Relaxed structures from a DFT study of the Al adatom on Al/Rh-terminated CsCl-type RhAl(110)

They can include metastable forms and reference structures, such as a clean host or a free molecule. Learned potentials proposed many of the starting structures, and made any amorphous part.

The clean face (5 Al and 5 Rh atoms), relaxed in r2SCAN with the first 4 atoms held:
10
Lattice="2.9785 0 0 0 4.2123 0 0 0 23" pbc="T T F"
Rh 0 0 6.5
Al 1.489 2.106 6.5
Al 1.489 0 8.606
Rh 0 2.106 8.606
Rh 0 0 10.701
Al 1.489 2.106 10.708
Al 1.489 0 12.838
Rh 0 2.106 12.773
Rh 0 0 14.826
Al 1.489 2.106 14.992

A slab (40 Al and 40 Rh atoms), relaxed in r2SCAN with the first 32 atoms held:
80
Lattice="5.9571 -8.4246 0 5.9571 8.4246 0 0 0 23" pbc="T T F"
Al 4.468 -6.318 6.5
Rh 2.978 -4.212 6.5
Rh 5.957 -4.212 6.5
Al 1.489 -2.106 6.5
Al 4.468 -2.106 6.5
Al 7.446 -2.106 6.5
Rh 0 0 6.5
Rh 2.978 0 6.5
Rh 5.957 0 6.5
Rh 8.936 0 6.5
Al 1.489 2.106 6.5
Al 4.468 2.106 6.5
Al 7.446 2.106 6.5
Rh 2.978 4.212 6.5
Rh 5.957 4.212 6.5
Al 4.468 6.318 6.5
Rh 5.957 -6.318 8.606
Al 4.468 -4.212 8.606
Al 7.446 -4.212 8.606
Rh 2.978 -2.106 8.606
Rh 5.957 -2.106 8.606
Rh 8.936 -2.106 8.606
Al 1.489 0 8.606
Al 4.468 0 8.606
Al 7.446 0 8.606
Al 10.425 0 8.606
Rh 2.978 2.106 8.606
Rh 5.957 2.106 8.606
Rh 8.936 2.106 8.606
Al 4.468 4.212 8.606
Al 7.446 4.212 8.606
Rh 5.957 6.318 8.606
Al 4.468 -6.318 10.707
Rh 2.978 -4.212 10.7
Rh 5.957 -4.212 10.7
Al 1.489 -2.106 10.707
Al 4.468 -2.106 10.707
Al 7.446 -2.106 10.707
Rh 0 0 10.7
Rh 2.978 0 10.7
Rh 5.957 0 10.7
Rh 8.936 0 10.7
Al 1.489 2.106 10.707
Al 4.468 2.106 10.707
Al 7.446 2.106 10.707
Rh 2.978 4.212 10.7
Rh 5.957 4.212 10.7
Al 4.468 6.318 10.707
Rh 5.957 -6.318 12.77
Al 4.468 -4.212 12.838
Al 7.446 -4.212 12.838
Rh 2.978 -2.106 12.77
Rh 5.957 -2.106 12.77
Rh 8.936 -2.106 12.77
Al 1.489 0 12.838
Al 4.468 0 12.838
Al 7.446 0 12.838
Al 10.425 0 12.838
Rh 2.978 2.106 12.77
Rh 5.957 2.106 12.77
Rh 8.936 2.106 12.77
Al 4.468 4.212 12.838
Al 7.446 4.212 12.838
Rh 5.957 6.318 12.77
Rh 2.978 -4.212 14.826
Rh 5.957 -4.212 14.826
Rh 0 0 14.826
Rh 2.978 0 14.826
Rh 5.957 0 14.826
Rh 8.936 0 14.826
Rh 2.978 4.212 14.826
Rh 5.957 4.212 14.826
Al 4.468 -6.318 14.988
Al 1.489 -2.106 14.988
Al 4.468 -2.106 14.988
Al 7.446 -2.106 14.988
Al 1.489 2.106 14.988
Al 4.468 2.106 14.988
Al 7.446 2.106 14.988
Al 4.468 6.318 14.988

A slab (41 Al and 40 Rh atoms), relaxed in r2SCAN with the first 32 atoms held:
81
Lattice="5.9571 -8.4246 0 5.9571 8.4246 0 0 0 23" pbc="T T F"
Al 4.468 -6.318 6.5
Rh 2.978 -4.212 6.5
Rh 5.957 -4.212 6.5
Al 1.489 -2.106 6.5
Al 4.468 -2.106 6.5
Al 7.446 -2.106 6.5
Rh 0 0 6.5
Rh 2.978 0 6.5
Rh 5.957 0 6.5
Rh 8.936 0 6.5
Al 1.489 2.106 6.5
Al 4.468 2.106 6.5
Al 7.446 2.106 6.5
Rh 2.978 4.212 6.5
Rh 5.957 4.212 6.5
Al 4.468 6.318 6.5
Rh 5.957 -6.318 8.606
Al 4.468 -4.212 8.606
Al 7.446 -4.212 8.606
Rh 2.978 -2.106 8.606
Rh 5.957 -2.106 8.606
Rh 8.936 -2.106 8.606
Al 1.489 0 8.606
Al 4.468 0 8.606
Al 7.446 0 8.606
Al 10.425 0 8.606
Rh 2.978 2.106 8.606
Rh 5.957 2.106 8.606
Rh 8.936 2.106 8.606
Al 4.468 4.212 8.606
Al 7.446 4.212 8.606
Rh 5.957 6.318 8.606
Rh 5.957 -8.418 10.705
Al 7.446 -6.315 10.71
Rh 5.957 -4.212 10.703
Al 1.489 -2.105 10.705
Al 4.465 -2.107 10.704
Al 7.446 -2.11 10.709
Rh 2.978 0.007 10.705
Rh 5.957 -0.007 10.705
Rh 8.935 -0.007 10.705
Al 4.471 2.107 10.704
Al 7.446 2.104 10.705
Al 10.422 2.107 10.704
Rh 2.979 4.212 10.703
Rh 5.96 4.212 10.692
Rh 8.932 4.212 10.692
Al 4.471 6.318 10.704
Rh 5.953 -6.295 12.785
Al 4.44 -4.212 12.826
Al 7.446 -4.212 12.848
Rh 2.978 -2.11 12.767
Rh 5.953 -2.13 12.784
Rh 8.94 -2.13 12.784
Al 1.489 -0.005 12.832
Al 4.468 0 12.834
Al 7.446 0.005 12.832
Al 10.425 0 12.834
Rh 2.983 2.13 12.785
Rh 5.957 2.11 12.767
Rh 8.935 2.11 12.767
Al 4.495 4.212 12.826
Al 7.446 4.212 12.838
Rh 5.957 6.314 12.767
Rh 2.98 -4.212 14.835
Rh 2.985 -0.012 14.819
Rh 5.95 0.012 14.819
Rh 8.943 0.012 14.819
Rh 5.955 4.212 14.835
Rh 5.95 8.412 14.819
Rh 5.952 -4.212 14.904
Al 7.446 -2.025 14.922
Al 1.489 2.025 14.921
Rh 2.984 4.212 14.904
Al 1.489 -2.104 14.994
Al 4.458 -2.097 15.009
Al 4.478 2.097 15.009
Al 7.446 2.103 14.994
Al 10.415 2.097 15.009
Al 4.478 6.327 15.009
Al 7.446 -4.213 16.733

A slab (41 Al and 40 Rh atoms), relaxed in r2SCAN with the first 32 atoms held:
81
Lattice="5.9571 -8.4246 0 5.9571 8.4246 0 0 0 23" pbc="T T F"
Al 4.468 -6.318 6.5
Rh 2.978 -4.212 6.5
Rh 5.957 -4.212 6.5
Al 1.489 -2.106 6.5
Al 4.468 -2.106 6.5
Al 7.446 -2.106 6.5
Rh 0 0 6.5
Rh 2.978 0 6.5
Rh 5.957 0 6.5
Rh 8.936 0 6.5
Al 1.489 2.106 6.5
Al 4.468 2.106 6.5
Al 7.446 2.106 6.5
Rh 2.978 4.212 6.5
Rh 5.957 4.212 6.5
Al 4.468 6.318 6.5
Rh 5.957 -6.318 8.606
Al 4.468 -4.212 8.606
Al 7.446 -4.212 8.606
Rh 2.978 -2.106 8.606
Rh 5.957 -2.106 8.606
Rh 8.936 -2.106 8.606
Al 1.489 0 8.606
Al 4.468 0 8.606
Al 7.446 0 8.606
Al 10.425 0 8.606
Rh 2.978 2.106 8.606
Rh 5.957 2.106 8.606
Rh 8.936 2.106 8.606
Al 4.468 4.212 8.606
Al 7.446 4.212 8.606
Rh 5.957 6.318 8.606
Al 4.47 -6.319 10.7
Al 7.444 -6.319 10.701
Rh 2.978 -4.21 10.703
Rh 5.957 -4.212 10.707
Al 1.491 -2.1 10.711
Al 4.466 -2.113 10.711
Al 7.448 -2.113 10.711
Al 10.423 -2.1 10.711
Rh 0 -0.001 10.707
Rh 2.979 -0.003 10.703
Rh 5.957 -0.014 10.701
Rh 8.935 -0.003 10.703
Al 4.48 2.106 10.68
Al 7.434 2.106 10.68
Rh 2.979 4.215 10.703
Rh 5.957 4.226 10.701
Rh 3.013 2.106 12.733
Rh 5.957 2.106 12.749
Rh 8.901 2.106 12.733
Rh 5.957 -6.319 12.767
Rh 2.978 -2.107 12.781
Rh 5.957 -2.139 12.794
Rh 8.936 -2.107 12.781
Al 4.477 -0.013 12.831
Al 7.437 -0.013 12.831
Al 4.477 4.224 12.831
Al 7.437 4.224 12.831
Rh 5.957 6.351 12.794
Al 4.474 -4.216 12.871
Al 7.44 -4.216 12.871
Al 1.483 0.003 12.871
Al 10.431 0.002 12.871
Rh 3.016 -0.026 14.834
Rh 5.957 -0.025 14.82
Rh 8.899 -0.026 14.834
Al 1.679 2.105 14.814
Al 10.235 2.105 14.814
Rh 3.016 4.237 14.834
Rh 5.957 4.236 14.82
Rh 8.898 4.237 14.834
Rh 5.957 -8.311 14.965
Rh 5.957 -4.327 14.965
Al 1.462 -2.067 15.009
Al 4.495 -2.147 15.009
Al 7.419 -2.147 15.009
Al 4.517 2.106 14.974
Al 7.397 2.105 14.974
Al 4.495 6.357 15.009
Al 5.957 -6.321 16.709
